Relaxed crystal structures

Zr4NiCu (I422), relaxed in r2SCAN:
{"group": "I422", "cell": {"a": 6.568, "c": 5.185}, "sites": [["Zr", "8j", 0.3388, 0.8388, 0.25], ["Ni", "2a", 0, 0, 0], ["Cu", "2b", 0, 0, 0.5]]}
